Relaxed point defects in Nb4MoO13 (P1)

Each is one defect in a periodic cell, named by the atoms that it adds and removes. Nearby atoms may have rearranged, and its site needn't be the most stable one. Unless it was free, the lattice is the bulk crystal's, which may come from another functional.

One O vacancy (Mo4Nb16O51, net moment 2 μB), relaxed in r2SCAN:
71
Lattice="6.2277 -0.0206 -7.9079 -6.2247 -0.0221 -7.9167 9.3671 8.8084 -19.7802" pbc="T T T"
O 7.099 8.726 -31.517
O 6.652 6.69 -29.642
O 13.097 8.624 -27.938
Nb 6.72 6.812 -27.775
O 10.968 7.258 -27.82
O 4.825 7.421 -27.682
O 7.268 8.727 -27.748
Nb 3.39 8.769 -27.52
O 8.696 7.033 -27.407
O 6.488 6.531 -25.801
O 8.646 7.083 -24.193
Nb 6.57 6.686 -24.029
Nb 3.555 5.419 -23.933
O 2.383 7.075 -23.883
O 5.454 4.761 -23.801
O 4.747 7.225 -23.657
O 10.942 7.319 -23.701
O 7.088 8.613 -23.558
Nb 9.342 8.794 -23.566
O 7.687 5.253 -23.266
O 3.536 5.483 -21.776
O 9.339 8.76 -21.775
O 9.871 5.557 -21.726
O 7.586 5.13 -20.215
O 3.191 3.405 -19.986
Nb 3.558 5.448 -19.984
Nb 9.629 5.362 -19.98
O 1.473 5.074 -19.891
O 5.411 4.836 -19.666
O 8.603 7.07 -19.672
Nb 6.544 6.676 -19.513
O 3.502 1.818 -17.908
O 0.762 3.302 -17.819
O 6.978 3.35 -17.843
O 3.511 5.215 -17.778
O 9.735 5.385 -17.815
O 6.568 6.725 -17.747
Mo 3.511 1.749 -16.221
Nb 3.539 5.465 -16.013
O 1.603 1.388 -15.893
O -0.828 1.888 -15.891
O 5.45 1.996 -15.841
O 5.452 4.905 -15.768
O 7.758 5.071 -15.812
O 9.253 3.351 -15.74
O 2.864 3.508 -15.724
Nb 6.564 6.678 -15.707
Nb 7.037 3.268 -15.619
Nb 0.748 3.398 -15.629
O 0.056 0.08 -13.883
O 3.464 1.548 -13.934
O 0.59 3.122 -13.888
O 6.991 3.21 -13.832
Mo -2.861 1.65 -12.259
Mo 3.405 1.589 -12.234
O -0.871 1.931 -11.897
O 5.374 1.854 -11.896
O 2.787 3.437 -11.942
O 1.493 1.338 -11.842
O 5.27 4.608 -11.825
Nb -0.075 0.043 -11.671
Nb 0.667 3.324 -11.716
Nb 6.709 3.399 -11.686
O 3.528 1.801 -10.014
O -0.016 -0.017 -9.889
Mo 3.586 1.627 -8.319
O 1.592 1.397 -8.03
Nb 0.057 0.08 -7.736
O 0.159 0.2 -5.968
O 3.438 1.45 -6.039
O 1.567 1.359 -3.924
